Relaxed structures: Fm-3m Na2Te(110) on R3m InGaZnO4(11-20)

4 cells of Na2Te(110) on 3 of InGaZnO4(11-20), with [1-12] along [1-10-1]; the film is strained by +2.5% and −2.5% in the plane and +0.3% along its normal. The learned potential PET-MAD placed the film on the substrate, for up to three pairs of terminations. DFT then relaxed up to 6 Å on each side of the interface, with the rest of the substrate held and the rest of the film rigid, and the same atoms of each slab alone.

The interface (33 Ga, 33 In, 64 Na, 132 O, 32 Te and 33 Zn atoms), relaxed in r2SCAN+rVV10:
327
Lattice="1.911 8.5737 0 -17.1989 0 0 0 0 50.4" pbc="T T F"
O -13.31 4.18 6.771
O -7.577 4.18 6.771
O -1.844 4.18 6.771
O -13.363 7.833 6.801
O -7.63 7.833 6.801
O -1.897 7.833 6.801
O -11.153 2.14 6.882
O -5.42 2.14 6.882
O 0.313 2.14 6.882
O -15.416 5.733 6.914
O -9.683 5.733 6.914
O -3.95 5.733 6.914
In -15.264 3.436 7.029
In -9.531 3.436 7.029
In -3.798 3.436 7.029
Ga -13.57 6.018 7.043
Ga -7.837 6.018 7.043
Ga -2.104 6.018 7.043
Zn -16.832 0.28 7.14
Zn -11.1 0.28 7.14
Zn -5.367 0.28 7.14
O -14.285 2 8.442
O -8.553 2 8.442
O -2.82 2 8.442
In -12.397 3.05 8.443
In -6.665 3.05 8.443
In -0.932 3.05 8.443
O -10.439 8.067 8.41
O -4.706 8.067 8.41
O 1.027 8.067 8.41
Zn -12.371 8.566 8.424
Zn -6.638 8.566 8.424
Zn -0.905 8.566 8.424
Ga -10.542 6.088 8.523
Ga -4.809 6.088 8.523
Ga 0.924 6.088 8.523
O -12.428 6.097 8.587
O -6.696 6.097 8.587
O -0.963 6.097 8.587
O -10.586 4.138 8.755
O -4.853 4.138 8.755
O 0.88 4.138 8.755
O -13.33 8.072 10.136
O -7.597 8.072 10.136
O -1.864 8.072 10.136
O -11.488 1.94 10.172
O -5.755 1.94 10.172
O -0.022 1.94 10.172
In -15.287 2.963 10.199
In -9.554 2.963 10.199
In -3.821 2.963 10.199
O -13.411 4.095 10.166
O -7.678 4.095 10.166
O -1.945 4.095 10.166
Ga -13.383 6.053 10.203
Ga -7.65 6.053 10.203
Ga -1.917 6.053 10.203
O -15.283 6.177 10.181
O -9.55 6.177 10.181
O -3.817 6.177 10.181
Zn -15.267 8.552 10.192
Zn -9.534 8.552 10.192
Zn -3.801 8.552 10.192
Zn -14.332 0.006 11.828
Zn -8.599 0.006 11.828
Zn -2.866 0.006 11.828
O -14.332 1.974 11.828
O -8.599 1.974 11.828
O -2.867 1.974 11.828
In -12.421 3.033 11.828
In -6.688 3.033 11.828
In -0.956 3.033 11.828
O -16.243 4.107 11.828
O -10.51 4.107 11.828
O -4.777 4.107 11.828
O -12.421 6.074 11.828
Ga -10.51 6.055 11.828
O -6.688 6.074 11.828
Ga -4.777 6.055 11.828
O -0.956 6.074 11.828
Ga 0.956 6.055 11.828
O -10.51 8.024 11.828
O -4.777 8.024 11.828
O 0.956 8.024 11.828
Zn -11.466 0.006 13.483
Zn -5.733 0.006 13.483
Zn 0 0.006 13.483
O -11.466 1.974 13.483
O -5.733 1.974 13.483
O 0 1.974 13.483
In -15.288 3.033 13.483
In -9.555 3.033 13.483
In -3.822 3.033 13.483
O -13.377 4.107 13.483
O -7.644 4.107 13.483
O -1.911 4.107 13.483
O -15.288 6.074 13.483
Ga -13.377 6.055 13.483
O -9.555 6.074 13.483
Ga -7.644 6.055 13.483
O -3.822 6.074 13.483
Ga -1.911 6.055 13.483
O -13.377 8.024 13.483
O -7.644 8.024 13.483
O -1.911 8.024 13.483
Zn -14.332 0.006 15.138
Zn -8.599 0.006 15.138
Zn -2.866 0.006 15.138
O -14.332 1.974 15.138
O -8.599 1.974 15.138
O -2.867 1.974 15.138
In -12.421 3.033 15.138
In -6.688 3.033 15.138
In -0.956 3.033 15.138
O -16.243 4.107 15.138
O -10.51 4.107 15.138
O -4.777 4.107 15.138
O -12.421 6.074 15.138
Ga -10.51 6.055 15.138
O -6.688 6.074 15.138
Ga -4.777 6.055 15.138
O -0.956 6.074 15.138
Ga 0.956 6.055 15.138
O -10.51 8.024 15.138
O -4.777 8.024 15.138
O 0.956 8.024 15.138
Zn -11.466 0.006 16.793
Zn -5.733 0.006 16.793
Zn 0 0.006 16.793
O -11.466 1.974 16.793
O -5.733 1.974 16.793
O 0 1.974 16.793
In -15.288 3.033 16.793
In -9.555 3.033 16.793
In -3.822 3.033 16.793
O -13.377 4.107 16.793
O -7.644 4.107 16.793
O -1.911 4.107 16.793
O -15.288 6.074 16.793
Ga -13.377 6.055 16.793
O -9.555 6.074 16.793
Ga -7.644 6.055 16.793
O -3.822 6.074 16.793
Ga -1.911 6.055 16.793
O -13.377 8.024 16.793
O -7.644 8.024 16.793
O -1.911 8.024 16.793
Zn -14.332 0.006 18.448
Zn -8.599 0.006 18.448
Zn -2.866 0.006 18.448
O -14.332 1.974 18.448
O -8.599 1.974 18.448
O -2.867 1.974 18.448
In -12.421 3.033 18.448
In -6.688 3.033 18.448
In -0.956 3.033 18.448
O -16.243 4.107 18.448
O -10.51 4.107 18.448
O -4.777 4.107 18.448
O -12.421 6.074 18.448
Ga -10.51 6.055 18.448
O -6.688 6.074 18.448
Ga -4.777 6.055 18.448
O -0.956 6.074 18.448
Ga 0.956 6.055 18.448
O -10.51 8.024 18.448
O -4.777 8.024 18.448
O 0.956 8.024 18.448
Zn -11.382 0.029 19.989
Zn -0.007 0.069 20.034
O -9.497 6.143 20.018
O -11.442 1.973 20.127
O -5.771 1.952 20.101
O 0.04 2.014 20.104
In -15.267 3.047 20.117
In -9.522 3.01 20.128
In -3.814 2.964 20.107
O -13.376 4.088 20.11
O -7.646 4.096 20.142
O -1.915 4.067 20.126
O -15.285 6.035 20.076
Ga -1.927 6.037 20.052
Ga -13.403 6.053 20.05
Ga -7.609 6.055 20.084
O -3.819 6.109 20.092
O -1.907 8.048 20.122
O -13.396 8.06 20.116
Zn -3.815 8.569 20.12
O -7.564 8.086 20.176
O -10.578 4.143 21.609
O -4.786 4.059 21.636
O -0.939 6.048 21.632
O -12.393 6.136 21.621
Ga -10.514 6.122 21.611
O 0.869 8.057 21.596
O -6.614 6.061 21.666
Ga 0.934 6.069 21.721
O -10.479 8.104 21.675
Zn -14.303 0.002 21.782
Zn -8.456 0.123 21.844
O -14.248 1.976 21.849
In -12.38 3.069 21.822
O -16.198 4.1 21.815
Ga -4.739 6.01 21.776
Zn -2.93 0.007 21.866
O -2.821 1.995 21.853
In -6.634 3.049 21.87
In -0.893 2.961 21.86
O -4.7 8.005 21.857
O -8.576 2.138 21.99
Zn -11.154 0.338 22.849
O -9.447 5.898 23.044
Zn -15.001 8.413 22.978
Ga -2.044 5.945 23.15
Ga -13.455 6.021 23.206
Ga -7.659 6.144 23.199
O 0.216 1.724 23.284
O -15.276 6.345 23.262
O -5.524 2.022 23.365
In -15.266 3.057 23.42
In -3.717 3.243 23.41
O -13.331 4.203 23.411
O -3.847 5.629 23.361
O -7.649 8.001 23.4
Zn -5.662 0.08 23.478
O -11.18 2.109 23.544
In -9.541 3.698 23.453
O -1.629 4.179 23.542
O -1.941 7.759 23.502
O -13.12 7.848 23.55
O -7.413 4.355 23.793
Na -9.84 0.673 25.331
Na -12.364 3.145 25.284
Na -6.311 2.55 25.391
Na -0.113 1.054 25.533
Na -12.242 7.936 25.571
Na -0.951 4.15 25.704
Te -5.194 8.023 25.739
Na -2.158 7.744 25.818
Te -3.012 1.946 25.916
Te -10.37 5.241 25.921
Te -15.273 3.147 26.15
Na -7.265 5.556 26.097
Te -11.115 1.234 28.167
Te -13.985 7.899 28.225
Na -7.908 0.934 28.316
Na -15.575 5.306 28.271
Te -1.48 5.886 28.272
Na -4.574 6.369 28.262
Na -10.816 7.154 28.338
Na 0.119 8.562 28.343
Te -6.413 3.711 28.362
Na -3.341 3.326 28.51
Na -9.524 3.886 28.463
Na -14.104 1.795 28.56
Na -16.604 0.96 30.891
Te -2.508 1.483 30.891
Na -5.611 2.008 30.89
Na -11.826 3.103 30.891
Te -14.93 3.626 30.891
Na -0.833 4.151 30.89
Na -7.049 5.247 30.891
Te -10.152 5.769 30.891
Na -13.255 6.295 30.89
Na -2.272 7.39 30.891
Te -5.375 7.913 30.891
Na -8.477 8.438 30.89
Na -8.004 0.96 33.453
Te -11.108 1.483 33.453
Na -14.21 2.008 33.452
Na -3.227 3.103 33.453
Te -6.33 3.626 33.453
Na -9.433 4.151 33.452
Na -15.648 5.247 33.453
Te -1.553 5.769 33.453
Na -4.655 6.295 33.452
Na -10.871 7.39 33.453
Te -13.974 7.913 33.453
Na 0.122 8.438 33.452
Na -16.604 0.96 36.016
Te -2.508 1.483 36.015
Na -5.611 2.008 36.014
Na -11.826 3.103 36.016
Te -14.93 3.626 36.015
Na -0.833 4.151 36.014
Na -7.049 5.247 36.016
Te -10.152 5.769 36.015
Na -13.255 6.295 36.014
Na -2.272 7.39 36.016
Te -5.375 7.913 36.015
Na -8.477 8.438 36.014
Na -8.004 0.96 38.578
Te -11.108 1.483 38.577
Na -14.21 2.008 38.577
Na -3.227 3.103 38.578
Te -6.33 3.626 38.577
Na -9.433 4.151 38.577
Na -15.648 5.247 38.578
Te -1.553 5.769 38.577
Na -4.655 6.295 38.577
Na -10.871 7.39 38.578
Te -13.974 7.913 38.577
Na 0.122 8.438 38.577
Na -16.597 0.945 41.138
Na -5.614 2.022 41.133
Na -11.819 3.088 41.138
Na -0.837 4.165 41.133
Na -7.042 5.232 41.138
Na -13.258 6.309 41.133
Na -2.264 7.375 41.138
Na -8.481 8.452 41.133
Te -2.508 1.484 41.182
Te -14.929 3.628 41.182
Te -10.152 5.771 41.182
Te -5.374 7.914 41.182
Na -8.059 1.107 43.577
Na -14.136 1.856 43.566
Na -3.282 3.251 43.577
Na -9.359 3.999 43.566
Na -15.703 5.394 43.577
Na -4.581 6.143 43.566
Na -10.926 7.537 43.577
Na 0.196 8.286 43.566
Te -11.097 1.48 43.663
Te -6.319 3.624 43.663
Te -1.542 5.767 43.663
Te -13.963 7.91 43.663

The strained slab of Fm-3m Na2Te(110) alone (64 Na and 32 Te atoms), relaxed in r2SCAN+rVV10:
96
Lattice="1.911 8.5737 0 -17.1989 0 0 0 0 32" pbc="T T F"
Te -2.491 1.473 7.072
Te -14.914 3.62 7.08
Te -10.136 5.752 7.075
Te -5.364 7.904 7.081
Na -16.653 1.104 7.161
Na -5.531 1.851 7.177
Na -11.881 3.241 7.163
Na -0.754 3.996 7.176
Na -7.1 5.388 7.157
Na -13.171 6.132 7.179
Na -2.331 7.531 7.154
Na -8.412 8.276 7.17
Na -8.003 0.941 9.599
Te -11.108 1.476 9.557
Na -14.213 2.013 9.601
Na -3.212 3.084 9.597
Te -6.329 3.621 9.558
Na -9.428 4.156 9.601
Na -15.651 5.242 9.595
Te -1.553 5.764 9.558
Na -4.659 6.295 9.601
Na -10.863 7.374 9.601
Te -13.972 7.907 9.557
Na 0.122 8.437 9.599
Na -16.604 0.952 12.156
Te -2.508 1.474 12.155
Na -5.611 2 12.155
Na -11.826 3.095 12.156
Te -14.93 3.618 12.155
Na -0.833 4.143 12.155
Na -7.049 5.238 12.156
Te -10.152 5.761 12.155
Na -13.254 6.286 12.155
Na -2.271 7.382 12.156
Te -5.375 7.905 12.155
Na -8.477 8.43 12.155
Na -8.004 0.952 14.718
Te -11.108 1.474 14.718
Na -14.21 2 14.717
Na -3.227 3.095 14.718
Te -6.33 3.618 14.718
Na -9.432 4.143 14.717
Na -15.648 5.238 14.718
Te -1.553 5.761 14.718
Na -4.655 6.286 14.717
Na -10.871 7.382 14.718
Te -13.974 7.905 14.718
Na 0.122 8.43 14.717
Na -16.604 0.952 17.28
Te -2.508 1.474 17.28
Na -5.611 2 17.279
Na -11.826 3.095 17.28
Te -14.93 3.618 17.28
Na -0.833 4.143 17.279
Na -7.049 5.238 17.28
Te -10.152 5.761 17.28
Na -13.254 6.286 17.279
Na -2.271 7.382 17.28
Te -5.375 7.905 17.28
Na -8.477 8.43 17.279
Na -8.004 0.952 19.843
Te -11.108 1.474 19.842
Na -14.21 2 19.841
Na -3.227 3.095 19.843
Te -6.33 3.618 19.842
Na -9.432 4.143 19.841
Na -15.648 5.238 19.843
Te -1.553 5.761 19.842
Na -4.655 6.286 19.841
Na -10.871 7.382 19.843
Te -13.974 7.905 19.842
Na 0.122 8.43 19.841
Na -16.597 0.937 22.402
Te -2.508 1.476 22.447
Na -5.614 2.014 22.398
Na -11.819 3.08 22.402
Te -14.929 3.619 22.447
Na -0.836 4.157 22.398
Na -7.042 5.223 22.402
Te -10.152 5.763 22.447
Na -13.258 6.3 22.398
Na -2.264 7.367 22.402
Te -5.374 7.906 22.447
Na -8.48 8.444 22.398
Na -8.059 1.099 24.842
Na -14.136 1.847 24.831
Na -3.282 3.242 24.842
Na -9.359 3.991 24.831
Na -15.703 5.386 24.842
Na -4.581 6.134 24.831
Na -10.926 7.529 24.842
Na 0.196 8.277 24.831
Te -11.097 1.472 24.928
Te -6.319 3.615 24.928
Te -1.542 5.759 24.928
Te -13.963 7.902 24.928
